Relaxed structures from a DFT study of an adlayer of cymene on Ru(10-11)

They can include metastable forms and reference structures, such as a clean host or a free molecule. Learned potentials proposed many of the starting structures, and made any amorphous part.

A slab (C10H14Ru96), relaxed in rev-vdW-DF2 with the first 48 atoms held:
120
Lattice="12.7002 0 0 -2.2867 12.4927 0 0 0 27.5" pbc="T T F"
Ru -0.196 1.928 6
Ru 6.154 1.928 6
Ru 1.54 4.01 6
Ru 7.89 4.01 6
Ru 3.275 6.092 6
Ru 9.625 6.092 6
Ru -1.339 8.174 6
Ru 5.011 8.174 6
Ru 0.396 10.256 6
Ru 6.746 10.256 6
Ru 2.132 12.338 6
Ru 8.482 12.338 6
Ru 2.401 1.528 6.343
Ru 8.751 1.528 6.343
Ru 4.136 3.61 6.343
Ru 10.486 3.61 6.343
Ru -0.478 5.692 6.343
Ru 5.872 5.692 6.343
Ru 1.257 7.774 6.343
Ru 7.607 7.774 6.343
Ru 2.993 9.856 6.343
Ru 9.343 9.856 6.343
Ru -1.622 11.938 6.343
Ru 4.728 11.938 6.343
Ru 4.419 1.61 8.058
Ru 10.769 1.61 8.058
Ru -0.196 3.692 8.058
Ru 6.154 3.692 8.058
Ru 1.54 5.774 8.058
Ru 7.89 5.774 8.058
Ru 3.275 7.856 8.058
Ru 9.625 7.856 8.058
Ru -1.339 9.939 8.058
Ru 5.011 9.939 8.058
Ru 0.396 12.021 8.058
Ru 6.746 12.021 8.058
Ru 0.665 1.21 8.401
Ru 7.015 1.21 8.401
Ru 2.401 3.292 8.401
Ru 8.751 3.292 8.401
Ru 4.136 5.374 8.401
Ru 10.486 5.374 8.401
Ru -0.478 7.456 8.401
Ru 5.872 7.456 8.401
Ru 1.257 9.539 8.401
Ru 7.607 9.539 8.401
Ru 2.993 11.621 8.401
Ru 9.343 11.621 8.401
Ru 10.759 3.387 10.148
Ru -0.205 5.465 10.135
Ru 1.521 7.55 10.12
Ru 3.263 9.63 10.146
Ru 2.675 1.294 10.155
Ru 9.024 1.296 10.152
Ru 4.419 3.379 10.19
Ru 6.144 5.466 10.159
Ru 7.887 7.55 10.152
Ru 9.622 9.621 10.15
Ru -1.353 11.705 10.151
Ru 5.007 11.711 10.152
Ru 5.267 0.904 10.479
Ru 11.611 0.898 10.475
Ru 0.658 2.985 10.477
Ru 7.002 2.989 10.48
Ru 2.388 5.067 10.491
Ru 8.739 5.062 10.489
Ru 4.119 7.139 10.486
Ru 10.487 7.136 10.481
Ru -0.482 9.227 10.473
Ru 5.863 9.234 10.476
Ru 1.252 11.313 10.49
Ru 7.601 11.305 10.479
Ru 0.934 0.933 12.12
Ru 7.314 0.961 12.134
Ru 9.05 3.036 12.147
Ru 10.809 5.114 12.15
Ru -0.189 7.211 12.139
Ru 6.188 7.237 12.13
Ru 1.569 9.288 12.142
Ru 7.917 9.289 12.143
Ru 3.303 11.376 12.145
Ru 9.637 11.361 12.141
Ru 2.693 2.978 12.152
Ru 4.461 5.154 12.175
Ru 3.511 0.499 12.431
Ru 9.886 0.579 12.429
Ru 11.598 2.649 12.417
Ru 7.077 4.781 12.425
Ru 8.755 6.831 12.425
Ru 4.139 8.936 12.416
Ru 10.485 8.906 12.427
Ru -0.491 10.976 12.421
Ru 5.868 10.993 12.43
Ru 5.319 2.645 12.516
Ru 0.653 4.737 12.517
Ru 2.385 6.861 12.47
C 1.901 3.679 14.221
C 3.34 5.7 14.225
C 3.099 2.825 14.252
C 4.534 4.845 14.297
C 4.445 3.386 14.421
C 1.987 5.13 14.396
H 1.01 3.196 14.641
H 2.94 1.828 14.691
H 3.504 6.693 14.67
H 0.451 7.56 14.66
H 5.415 5.309 14.76
H 5.381 1.623 15.31
C 5.357 2.717 15.436
H 6.389 3.091 15.364
H 0.12 5.211 15.429
C 1.118 5.673 15.546
C 0.925 7.185 15.587
H 1.875 7.728 15.714
H 0.27 7.457 16.428
H 4.988 2.93 16.459
H 1.818 4.086 16.901
C 1.718 5.181 16.879
H 2.717 5.619 17.038
H 1.079 5.484 17.721

A slab (C10H14Ru96), relaxed in rev-vdW-DF2 with the first 48 atoms held:
120
Lattice="12.7002 0 0 -2.2867 12.4927 0 0 0 27.5" pbc="T T F"
Ru -0.196 1.928 6
Ru 6.154 1.928 6
Ru 1.54 4.01 6
Ru 7.89 4.01 6
Ru 3.275 6.092 6
Ru 9.625 6.092 6
Ru -1.339 8.174 6
Ru 5.011 8.174 6
Ru 0.396 10.256 6
Ru 6.746 10.256 6
Ru 2.132 12.338 6
Ru 8.482 12.338 6
Ru 2.401 1.528 6.343
Ru 8.751 1.528 6.343
Ru 4.136 3.61 6.343
Ru 10.486 3.61 6.343
Ru -0.478 5.692 6.343
Ru 5.872 5.692 6.343
Ru 1.257 7.774 6.343
Ru 7.607 7.774 6.343
Ru 2.993 9.856 6.343
Ru 9.343 9.856 6.343
Ru -1.622 11.938 6.343
Ru 4.728 11.938 6.343
Ru 4.419 1.61 8.058
Ru 10.769 1.61 8.058
Ru -0.196 3.692 8.058
Ru 6.154 3.692 8.058
Ru 1.54 5.774 8.058
Ru 7.89 5.774 8.058
Ru 3.275 7.856 8.058
Ru 9.625 7.856 8.058
Ru -1.339 9.939 8.058
Ru 5.011 9.939 8.058
Ru 0.396 12.021 8.058
Ru 6.746 12.021 8.058
Ru 0.665 1.21 8.401
Ru 7.015 1.21 8.401
Ru 2.401 3.292 8.401
Ru 8.751 3.292 8.401
Ru 4.136 5.374 8.401
Ru 10.486 5.374 8.401
Ru -0.478 7.456 8.401
Ru 5.872 7.456 8.401
Ru 1.257 9.539 8.401
Ru 7.607 9.539 8.401
Ru 2.993 11.621 8.401
Ru 9.343 11.621 8.401
Ru 9.028 1.302 10.15
Ru 10.748 3.395 10.104
Ru -0.225 5.478 10.099
Ru 1.526 7.543 10.146
Ru -1.349 11.708 10.15
Ru 2.671 1.305 10.157
Ru 4.404 3.385 10.158
Ru 6.151 5.467 10.157
Ru 7.887 7.54 10.154
Ru 3.272 9.627 10.155
Ru 9.614 9.621 10.155
Ru 5.004 11.706 10.156
Ru 5.258 0.902 10.491
Ru 11.64 0.907 10.493
Ru 0.653 2.991 10.516
Ru 6.993 2.978 10.482
Ru 2.381 5.04 10.507
Ru 8.749 5.054 10.473
Ru 4.126 7.142 10.479
Ru 10.486 7.142 10.471
Ru -0.485 9.238 10.478
Ru 5.87 9.223 10.48
Ru 1.247 11.321 10.487
Ru 7.6 11.311 10.481
Ru 7.329 0.954 12.145
Ru 9.083 3.029 12.128
Ru 4.468 5.136 12.144
Ru 10.787 5.125 12.114
Ru -0.164 7.187 12.13
Ru 6.186 7.207 12.143
Ru 1.565 9.283 12.142
Ru 7.913 9.276 12.148
Ru 9.637 11.342 12.133
Ru 3.301 11.364 12.145
Ru 0.927 0.938 12.159
Ru 2.716 3.074 12.2
Ru 9.872 0.563 12.425
Ru 5.34 2.67 12.434
Ru 7.041 4.744 12.421
Ru 8.755 6.818 12.425
Ru 2.4 6.854 12.415
Ru 4.134 8.909 12.429
Ru 10.483 8.892 12.424
Ru -0.49 10.921 12.419
Ru 5.866 10.985 12.429
Ru 3.579 0.537 12.454
Ru 0.665 4.765 12.539
Ru 11.62 2.66 12.557
C 2.228 1.661 14.156
C 0.89 1.11 14.297
H 4.031 5.404 14.338
C 2.52 3.073 14.367
H 3.052 0.959 14.469
C -0.253 2.003 14.508
C 0.006 3.429 14.539
C 1.358 3.967 14.463
H 0.82 0.111 14.744
H 4.634 2.881 14.698
H 10.981 0.47 14.957
H -0.737 4.052 15.043
H 1.52 4.911 14.996
C 3.767 3.387 15.201
C 11.31 1.454 15.343
C 4.091 4.872 15.318
H 10.443 2.128 15.353
H 5.111 5.022 15.7
H 3.393 5.389 15.995
H 11.645 1.303 16.387
H 3.523 1.683 16.572
C 3.641 2.775 16.608
H 2.766 3.198 17.128
H 4.536 3.002 17.206

A slab (C10H14Ru96), relaxed in rev-vdW-DF2 with the first 48 atoms held:
120
Lattice="12.7002 0 0 -2.2867 12.4927 0 0 0 27.5" pbc="T T F"
Ru -0.196 1.928 6
Ru 6.154 1.928 6
Ru 1.54 4.01 6
Ru 7.89 4.01 6
Ru 3.275 6.092 6
Ru 9.625 6.092 6
Ru -1.339 8.174 6
Ru 5.011 8.174 6
Ru 0.396 10.256 6
Ru 6.746 10.256 6
Ru 2.132 12.338 6
Ru 8.482 12.338 6
Ru 2.401 1.528 6.343
Ru 8.751 1.528 6.343
Ru 4.136 3.61 6.343
Ru 10.486 3.61 6.343
Ru -0.478 5.692 6.343
Ru 5.872 5.692 6.343
Ru 1.257 7.774 6.343
Ru 7.607 7.774 6.343
Ru 2.993 9.856 6.343
Ru 9.343 9.856 6.343
Ru -1.622 11.938 6.343
Ru 4.728 11.938 6.343
Ru 4.419 1.61 8.058
Ru 10.769 1.61 8.058
Ru -0.196 3.692 8.058
Ru 6.154 3.692 8.058
Ru 1.54 5.774 8.058
Ru 7.89 5.774 8.058
Ru 3.275 7.856 8.058
Ru 9.625 7.856 8.058
Ru -1.339 9.939 8.058
Ru 5.011 9.939 8.058
Ru 0.396 12.021 8.058
Ru 6.746 12.021 8.058
Ru 0.665 1.21 8.401
Ru 7.015 1.21 8.401
Ru 2.401 3.292 8.401
Ru 8.751 3.292 8.401
Ru 4.136 5.374 8.401
Ru 10.486 5.374 8.401
Ru -0.478 7.456 8.401
Ru 5.872 7.456 8.401
Ru 1.257 9.539 8.401
Ru 7.607 9.539 8.401
Ru 2.993 11.621 8.401
Ru 9.343 11.621 8.401
Ru 9.026 1.296 10.149
Ru 10.763 3.379 10.145
Ru -0.206 5.46 10.144
Ru 6.146 5.469 10.149
Ru 7.887 7.542 10.148
Ru 3.271 9.629 10.148
Ru 9.611 9.628 10.148
Ru 5.003 11.706 10.148
Ru 2.68 1.296 10.152
Ru 4.411 3.38 10.16
Ru 1.532 7.544 10.154
Ru -1.345 11.711 10.157
Ru 5.274 0.899 10.477
Ru 11.617 0.91 10.486
Ru 0.654 2.98 10.483
Ru 7.009 2.981 10.481
Ru 2.379 5.063 10.489
Ru 8.776 5.053 10.493
Ru 4.125 7.141 10.484
Ru 10.495 7.128 10.49
Ru -0.483 9.227 10.482
Ru 5.864 9.226 10.475
Ru 1.252 11.308 10.479
Ru 7.601 11.307 10.483
Ru 0.974 0.937 12.131
Ru 7.301 0.954 12.139
Ru 2.728 3.029 12.141
Ru 9.021 3.02 12.135
Ru 4.45 5.115 12.142
Ru 6.171 7.206 12.143
Ru -0.169 7.256 12.143
Ru 1.564 9.301 12.137
Ru 7.903 9.292 12.145
Ru 3.294 11.372 12.144
Ru 9.652 11.369 12.141
Ru 10.782 5.097 12.181
Ru 9.863 0.543 12.426
Ru 3.545 0.57 12.429
Ru 5.285 2.658 12.433
Ru 7.012 4.752 12.421
Ru 8.73 6.838 12.413
Ru 2.438 6.866 12.422
Ru 4.136 8.925 12.423
Ru 10.463 8.914 12.418
Ru -0.481 10.985 12.433
Ru 5.856 10.987 12.423
Ru 11.629 2.58 12.532
Ru 0.767 4.758 12.542
C 11.038 4.765 14.327
C -0.467 5.59 14.407
H 10.366 0.64 14.507
C 0.961 3.626 14.506
C -0.213 2.755 14.566
C 11.166 3.313 14.578
H -0.608 6.668 14.576
H 1.931 3.171 14.743
C 0.832 5.042 14.68
H 10.112 5.236 14.684
H 9.081 2.904 14.795
H 1.971 6.892 14.781
H -0.054 1.752 14.973
H 2.91 5.4 15.143
C 10.018 2.661 15.345
C 1.931 5.886 15.259
C 10.112 1.144 15.473
H 9.165 0.72 15.831
H 10.913 0.84 16.166
H 1.758 6.071 16.335
H 9.744 4.363 16.715
C 9.909 3.277 16.753
H 9.07 2.826 17.303
H 10.833 3.092 17.324

A slab (C10H14Ru96), relaxed in rev-vdW-DF2 with the first 48 atoms held:
120
Lattice="12.7002 0 0 -2.2867 12.4927 0 0 0 27.5" pbc="T T F"
Ru -0.196 1.928 6
Ru 6.154 1.928 6
Ru 1.54 4.01 6
Ru 7.89 4.01 6
Ru 3.275 6.092 6
Ru 9.625 6.092 6
Ru -1.339 8.174 6
Ru 5.011 8.174 6
Ru 0.396 10.256 6
Ru 6.746 10.256 6
Ru 2.132 12.338 6
Ru 8.482 12.338 6
Ru 2.401 1.528 6.343
Ru 8.751 1.528 6.343
Ru 4.136 3.61 6.343
Ru 10.486 3.61 6.343
Ru -0.478 5.692 6.343
Ru 5.872 5.692 6.343
Ru 1.257 7.774 6.343
Ru 7.607 7.774 6.343
Ru 2.993 9.856 6.343
Ru 9.343 9.856 6.343
Ru -1.622 11.938 6.343
Ru 4.728 11.938 6.343
Ru 4.419 1.61 8.058
Ru 10.769 1.61 8.058
Ru -0.196 3.692 8.058
Ru 6.154 3.692 8.058
Ru 1.54 5.774 8.058
Ru 7.89 5.774 8.058
Ru 3.275 7.856 8.058
Ru 9.625 7.856 8.058
Ru -1.339 9.939 8.058
Ru 5.011 9.939 8.058
Ru 0.396 12.021 8.058
Ru 6.746 12.021 8.058
Ru 0.665 1.21 8.401
Ru 7.015 1.21 8.401
Ru 2.401 3.292 8.401
Ru 8.751 3.292 8.401
Ru 4.136 5.374 8.401
Ru 10.486 5.374 8.401
Ru -0.478 7.456 8.401
Ru 5.872 7.456 8.401
Ru 1.257 9.539 8.401
Ru 7.607 9.539 8.401
Ru 2.993 11.621 8.401
Ru 9.343 11.621 8.401
Ru 9.008 1.311 10.103
Ru 10.756 3.378 10.146
Ru 4.984 11.724 10.1
Ru 2.681 1.302 10.153
Ru 4.417 3.375 10.152
Ru -0.199 5.46 10.154
Ru 6.142 5.456 10.156
Ru 1.533 7.543 10.155
Ru 7.881 7.548 10.152
Ru 3.274 9.63 10.158
Ru 9.615 9.633 10.159
Ru -1.35 11.712 10.151
Ru 5.279 0.887 10.472
Ru 11.616 0.875 10.498
Ru 0.656 2.979 10.479
Ru 7.014 2.977 10.472
Ru 2.399 5.059 10.48
Ru 8.745 5.072 10.478
Ru 4.129 7.147 10.483
Ru 10.475 7.155 10.484
Ru -0.499 9.228 10.494
Ru 5.882 9.245 10.504
Ru 1.236 11.304 10.482
Ru 7.593 11.316 10.515
Ru 0.993 0.978 12.134
Ru 7.31 0.956 12.115
Ru 2.713 3.038 12.146
Ru 9.065 3.026 12.13
Ru 4.441 5.11 12.147
Ru 10.794 5.114 12.142
Ru -0.17 7.198 12.145
Ru 6.173 7.175 12.13
Ru 1.563 9.28 12.144
Ru 3.321 11.365 12.131
Ru 7.88 9.27 12.186
Ru 9.658 11.404 12.186
Ru 3.559 0.581 12.422
Ru 5.281 2.652 12.425
Ru 11.635 2.682 12.42
Ru 0.663 4.741 12.429
Ru 7.012 4.725 12.425
Ru 2.387 6.814 12.426
Ru 8.74 6.758 12.416
Ru 4.123 8.881 12.444
Ru -0.424 11 12.429
Ru 9.889 0.606 12.523
Ru 10.517 8.86 12.454
Ru 5.862 10.988 12.561
C 9.076 9.929 14.204
C 7.699 9.504 14.341
C 9.483 11.323 14.337
C 8.403 12.311 14.427
H 3.975 9.035 14.486
H 9.838 9.173 14.527
C 6.625 10.488 14.541
C 7.014 11.897 14.506
H 7.544 8.504 14.76
H -1.122 10.949 14.825
H 10.952 0.756 14.931
H 8.618 0.094 15.007
H 0.65 0.159 15.011
H 5.409 8.015 14.979
C -1.962 11.607 15.133
C 4.764 8.858 15.271
H 4.808 10.979 15.547
C 5.532 10.144 15.561
H 4.173 8.537 16.143
H 10.564 11.419 16.21
H 6.86 9.233 17.046
C 6.164 10.082 16.966
H 6.722 11.003 17.19
H 5.386 9.957 17.734

A slab (C20H28Ru96), relaxed in rev-vdW-DF2 with the first 48 atoms held:
144
Lattice="12.7002 0 0 -2.2867 12.4927 0 0 0 27.5" pbc="T T F"
Ru -0.196 1.928 6
Ru 6.154 1.928 6
Ru 1.54 4.01 6
Ru 7.89 4.01 6
Ru 3.275 6.092 6
Ru 9.625 6.092 6
Ru -1.339 8.174 6
Ru 5.011 8.174 6
Ru 0.396 10.256 6
Ru 6.746 10.256 6
Ru 2.132 12.338 6
Ru 8.482 12.338 6
Ru 2.401 1.528 6.343
Ru 8.751 1.528 6.343
Ru 4.136 3.61 6.343
Ru 10.486 3.61 6.343
Ru -0.478 5.692 6.343
Ru 5.872 5.692 6.343
Ru 1.257 7.774 6.343
Ru 7.607 7.774 6.343
Ru 2.993 9.856 6.343
Ru 9.343 9.856 6.343
Ru -1.622 11.938 6.343
Ru 4.728 11.938 6.343
Ru 4.419 1.61 8.058
Ru 10.769 1.61 8.058
Ru -0.196 3.692 8.058
Ru 6.154 3.692 8.058
Ru 1.54 5.774 8.058
Ru 7.89 5.774 8.058
Ru 3.275 7.856 8.058
Ru 9.625 7.856 8.058
Ru -1.339 9.939 8.058
Ru 5.011 9.939 8.058
Ru 0.396 12.021 8.058
Ru 6.746 12.021 8.058
Ru 0.665 1.21 8.401
Ru 7.015 1.21 8.401
Ru 2.401 3.292 8.401
Ru 8.751 3.292 8.401
Ru 4.136 5.374 8.401
Ru 10.486 5.374 8.401
Ru -0.478 7.456 8.401
Ru 5.872 7.456 8.401
Ru 1.257 9.539 8.401
Ru 7.607 9.539 8.401
Ru 2.993 11.621 8.401
Ru 9.343 11.621 8.401
Ru 2.654 1.315 10.098
Ru 9.026 1.307 10.149
Ru 10.769 3.378 10.147
Ru -0.204 5.454 10.15
Ru 6.148 5.47 10.149
Ru 1.531 7.545 10.14
Ru 9.615 9.63 10.147
Ru -1.362 11.724 10.113
Ru 4.405 3.377 10.151
Ru 7.885 7.538 10.152
Ru 3.266 9.635 10.151
Ru 4.99 11.708 10.152
Ru 5.257 0.874 10.503
Ru 11.622 0.902 10.476
Ru 0.662 2.985 10.475
Ru 7.006 2.978 10.479
Ru 8.768 5.046 10.489
Ru 2.384 5.076 10.474
Ru 10.494 7.115 10.495
Ru 4.13 7.157 10.486
Ru -0.469 9.235 10.49
Ru 5.85 9.232 10.482
Ru 1.249 11.318 10.513
Ru 7.585 11.311 10.48
Ru 0.986 0.939 12.097
Ru 7.328 0.965 12.128
Ru 2.736 3.022 12.113
Ru 9.017 3.024 12.143
Ru 4.44 5.118 12.138
Ru -0.163 7.206 12.122
Ru 6.176 7.202 12.145
Ru 7.92 9.281 12.141
Ru 9.678 11.348 12.124
Ru 10.82 5.119 12.19
Ru 1.522 9.278 12.154
Ru 3.309 11.4 12.215
Ru 9.871 0.531 12.4
Ru 5.288 2.691 12.421
Ru 7.003 4.757 12.423
Ru 2.421 6.802 12.405
Ru 8.734 6.831 12.417
Ru 10.467 8.887 12.42
Ru 5.918 10.99 12.424
Ru 3.559 0.599 12.543
Ru 0.759 4.743 12.545
Ru 4.166 8.869 12.454
Ru 11.629 2.524 12.561
Ru -0.48 10.978 12.559
C 2.823 10.066 14.164
C 11.204 4.873 14.337
C 1.498 9.473 14.286
H 6.883 1.334 14.423
C 10.612 3.543 14.4
C 3.071 11.479 14.394
C 0.093 2.483 14.476
C 0.747 3.791 14.534
H 3.663 9.387 14.48
C 0.328 10.331 14.511
C 0.548 11.76 14.55
C 1.883 12.341 14.487
H 9.524 3.492 14.565
C -0.045 4.985 14.584
H 9.763 12.152 14.603
H 0.723 1.612 14.69
C 11.381 2.365 14.701
H 10.586 5.691 14.733
H 1.473 8.483 14.747
H 9.822 0.901 14.814
H 5.173 11.345 14.806
H -1.196 8.827 14.889
H 4.297 0.787 15.036
H 1.755 3.822 14.962
H -0.056 7.08 15.085
H -0.214 12.356 15.058
H 1.52 6.275 15.342
C -0.795 9.753 15.344
C 4.277 11.82 15.274
C 6.835 0.821 15.409
C 10.721 1.197 15.412
C 0.428 6.149 15.411
H -1.63 10.456 15.444
C 9.327 12.464 15.571
H 7.794 0.992 15.914
H 6.055 1.326 16.001
H 8.744 11.614 15.957
H 12.435 0.172 16.28
H -0.432 9.496 16.358
H 0.167 5.989 16.475
H 4.005 10.109 16.632
H 9.521 2.499 16.723
C 4.098 11.204 16.674
C 10.233 1.665 16.795
H 3.192 11.605 17.156
H 9.746 0.839 17.334
H 4.959 11.447 17.315
H 11.092 2.004 17.399

A slab (C20H28Ru96), relaxed in rev-vdW-DF2 with the first 48 atoms held:
144
Lattice="12.7002 0 0 -2.2867 12.4927 0 0 0 27.5" pbc="T T F"
Ru -0.196 1.928 6
Ru 6.154 1.928 6
Ru 1.54 4.01 6
Ru 7.89 4.01 6
Ru 3.275 6.092 6
Ru 9.625 6.092 6
Ru -1.339 8.174 6
Ru 5.011 8.174 6
Ru 0.396 10.256 6
Ru 6.746 10.256 6
Ru 2.132 12.338 6
Ru 8.482 12.338 6
Ru 2.401 1.528 6.343
Ru 8.751 1.528 6.343
Ru 4.136 3.61 6.343
Ru 10.486 3.61 6.343
Ru -0.478 5.692 6.343
Ru 5.872 5.692 6.343
Ru 1.257 7.774 6.343
Ru 7.607 7.774 6.343
Ru 2.993 9.856 6.343
Ru 9.343 9.856 6.343
Ru -1.622 11.938 6.343
Ru 4.728 11.938 6.343
Ru 4.419 1.61 8.058
Ru 10.769 1.61 8.058
Ru -0.196 3.692 8.058
Ru 6.154 3.692 8.058
Ru 1.54 5.774 8.058
Ru 7.89 5.774 8.058
Ru 3.275 7.856 8.058
Ru 9.625 7.856 8.058
Ru -1.339 9.939 8.058
Ru 5.011 9.939 8.058
Ru 0.396 12.021 8.058
Ru 6.746 12.021 8.058
Ru 0.665 1.21 8.401
Ru 7.015 1.21 8.401
Ru 2.401 3.292 8.401
Ru 8.751 3.292 8.401
Ru 4.136 5.374 8.401
Ru 10.486 5.374 8.401
Ru -0.478 7.456 8.401
Ru 5.872 7.456 8.401
Ru 1.257 9.539 8.401
Ru 7.607 9.539 8.401
Ru 2.993 11.621 8.401
Ru 9.343 11.621 8.401
Ru 9.013 1.305 10.108
Ru 10.754 3.387 10.14
Ru -0.204 5.468 10.134
Ru 1.525 7.546 10.143
Ru 3.267 9.629 10.148
Ru -1.353 11.709 10.149
Ru 4.986 11.727 10.094
Ru 2.68 1.302 10.151
Ru 4.404 3.385 10.177
Ru 6.136 5.458 10.157
Ru 7.877 7.555 10.151
Ru 9.618 9.633 10.152
Ru 5.277 0.897 10.47
Ru 11.618 0.876 10.49
Ru 0.668 2.977 10.477
Ru 7.001 2.978 10.47
Ru 2.395 5.069 10.513
Ru 8.731 5.066 10.478
Ru 4.131 7.131 10.487
Ru 10.479 7.143 10.476
Ru -0.487 9.225 10.485
Ru 5.883 9.253 10.508
Ru 1.238 11.314 10.479
Ru 7.596 11.312 10.517
Ru 7.327 0.933 12.11
Ru 0.982 0.954 12.123
Ru 9.063 3.022 12.129
Ru 10.788 5.108 12.137
Ru -0.195 7.218 12.138
Ru 6.183 7.202 12.132
Ru 1.569 9.285 12.144
Ru 3.327 11.364 12.129
Ru 2.711 3.034 12.198
Ru 4.455 5.087 12.242
Ru 7.904 9.271 12.204
Ru 9.666 11.399 12.187
Ru 3.563 0.526 12.414
Ru 5.338 2.592 12.427
Ru 11.61 2.669 12.404
Ru 7.066 4.738 12.416
Ru 8.751 6.765 12.408
Ru 4.125 8.917 12.421
Ru 10.513 8.861 12.44
Ru -0.422 10.983 12.425
Ru 9.896 0.607 12.516
Ru 0.639 4.733 12.506
Ru 2.412 6.844 12.49
Ru 5.865 10.973 12.558
C 9.015 9.914 14.227
C 3.111 3.414 14.3
C 9.514 11.284 14.334
C 1.69 3.737 14.353
C 4.106 4.498 14.353
C 3.598 5.86 14.368
C 7.613 9.591 14.367
C 8.499 12.336 14.422
C 2.188 6.166 14.531
C 7.091 12.024 14.504
C 1.2 5.083 14.591
H -0.989 6.842 14.561
H 4.11 9.111 14.587
H 9.719 9.116 14.56
C 6.604 10.641 14.563
H 1.04 2.924 14.691
H 4.301 6.617 14.715
H 3.396 2.48 14.801
H 7.384 8.597 14.765
H -1.117 10.797 14.837
H 11.118 0.781 14.883
H 5.798 3.243 14.942
H 0.739 0.024 15.049
H 8.739 0.272 14.993
H 6.111 4.994 15.053
H 1.959 7.081 15.087
C 5.339 4.219 15.192
C -1.927 11.488 15.15
H -0.702 4.447 15.316
H 5.426 8.232 15.46
C 4.756 9.104 15.499
H 4.803 11.242 15.543
C 0.047 5.214 15.591
C -0.646 6.575 15.579
C 5.527 10.411 15.634
H 0.015 7.379 15.939
H 11.165 6.555 16.229
H 10.576 11.291 16.223
H 5.068 4.188 16.266
H 4.066 8.965 16.346
C 0.568 4.899 17.006
C 6.181 10.485 17.028
H 1.019 3.896 17.056
H 6.893 9.655 17.166
H 6.731 11.428 17.161
H 1.335 5.631 17.307
H -0.25 4.944 17.74
H 5.421 10.415 17.82

A slab (C20H28Ru96), relaxed in rev-vdW-DF2 with the first 48 atoms held:
144
Lattice="12.7002 0 0 -2.2867 12.4927 0 0 0 27.5" pbc="T T F"
Ru -0.196 1.928 6
Ru 6.154 1.928 6
Ru 1.54 4.01 6
Ru 7.89 4.01 6
Ru 3.275 6.092 6
Ru 9.625 6.092 6
Ru -1.339 8.174 6
Ru 5.011 8.174 6
Ru 0.396 10.256 6
Ru 6.746 10.256 6
Ru 2.132 12.338 6
Ru 8.482 12.338 6
Ru 2.401 1.528 6.343
Ru 8.751 1.528 6.343
Ru 4.136 3.61 6.343
Ru 10.486 3.61 6.343
Ru -0.478 5.692 6.343
Ru 5.872 5.692 6.343
Ru 1.257 7.774 6.343
Ru 7.607 7.774 6.343
Ru 2.993 9.856 6.343
Ru 9.343 9.856 6.343
Ru -1.622 11.938 6.343
Ru 4.728 11.938 6.343
Ru 4.419 1.61 8.058
Ru 10.769 1.61 8.058
Ru -0.196 3.692 8.058
Ru 6.154 3.692 8.058
Ru 1.54 5.774 8.058
Ru 7.89 5.774 8.058
Ru 3.275 7.856 8.058
Ru 9.625 7.856 8.058
Ru -1.339 9.939 8.058
Ru 5.011 9.939 8.058
Ru 0.396 12.021 8.058
Ru 6.746 12.021 8.058
Ru 0.665 1.21 8.401
Ru 7.015 1.21 8.401
Ru 2.401 3.292 8.401
Ru 8.751 3.292 8.401
Ru 4.136 5.374 8.401
Ru 10.486 5.374 8.401
Ru -0.478 7.456 8.401
Ru 5.872 7.456 8.401
Ru 1.257 9.539 8.401
Ru 7.607 9.539 8.401
Ru 2.993 11.621 8.401
Ru 9.343 11.621 8.401
Ru 9.019 1.303 10.141
Ru 10.743 3.399 10.105
Ru -0.221 5.472 10.095
Ru 6.145 5.469 10.148
Ru 1.528 7.54 10.145
Ru -1.36 11.713 10.143
Ru 2.67 1.307 10.151
Ru 4.401 3.381 10.151
Ru 7.893 7.549 10.172
Ru 3.272 9.63 10.153
Ru 9.62 9.617 10.152
Ru 5.006 11.707 10.155
Ru 5.255 0.902 10.483
Ru 11.637 0.904 10.502
Ru 0.653 2.985 10.513
Ru 6.991 2.981 10.476
Ru 2.383 5.036 10.499
Ru 8.743 5.066 10.475
Ru 4.128 7.143 10.471
Ru 10.475 7.139 10.471
Ru -0.495 9.237 10.474
Ru 5.897 9.223 10.491
Ru 1.242 11.318 10.484
Ru 7.613 11.284 10.502
Ru 7.317 0.964 12.143
Ru 9.08 3.041 12.125
Ru 4.452 5.129 12.135
Ru 10.803 5.102 12.101
Ru -0.141 7.167 12.109
Ru 6.165 7.178 12.12
Ru 1.558 9.276 12.135
Ru 3.291 11.371 12.143
Ru 9.636 11.38 12.137
Ru 0.928 0.95 12.166
Ru 2.719 3.074 12.202
Ru 7.903 9.283 12.256
Ru 9.853 0.586 12.412
Ru 5.334 2.669 12.428
Ru 7.006 4.709 12.403
Ru 2.404 6.846 12.412
Ru 4.12 8.907 12.417
Ru -0.446 10.966 12.394
Ru 5.843 11.009 12.421
Ru 3.573 0.538 12.452
Ru 0.672 4.752 12.543
Ru 10.632 8.883 12.519
Ru 11.616 2.655 12.569
Ru 8.754 6.729 12.551
C 2.191 1.69 14.157
H 5.11 8.058 14.24
C 0.842 1.162 14.302
C 8.818 9.916 14.319
C 2.513 3.097 14.37
H 4.083 5.391 14.403
C 7.725 8.977 14.436
H 3.001 0.973 14.468
C -0.285 2.077 14.527
C 1.366 4.011 14.479
C 8.084 7.556 14.545
C 10.194 9.503 14.543
H 8.582 10.963 14.546
C 0.007 3.499 14.552
C 9.455 7.138 14.607
C 10.536 8.117 14.642
H 4.616 2.862 14.737
H 6.152 10.431 14.653
H 0.762 0.17 14.764
H -0.496 6.762 14.902
H -1.807 10.247 14.938
H 10.913 0.601 15.044
H 1.548 4.952 15.01
H 9.675 6.151 15.029
H 7.327 6.881 14.951
H -0.728 4.135 15.052
C 3.752 3.374 15.231
H -0.096 8.468 15.196
C 5.306 8.54 15.234
C 6.489 9.498 15.178
C -0.881 7.708 15.32
C 11.294 1.571 15.41
H 10.446 2.27 15.432
C 4.104 4.851 15.377
H 4.391 9.064 15.549
H 5.119 4.965 15.787
H 5.48 7.708 15.937
H 3.403 5.373 16.05
H 11.657 1.424 16.446
H -1.062 7.555 16.401
H 3.45 1.658 16.576
C 3.586 2.748 16.628
C 6.87 9.911 16.613
H 7.639 10.697 16.621
H 2.706 3.178 17.135
H 4.471 2.951 17.249
H 7.263 9.043 17.167
H 5.988 10.29 17.15
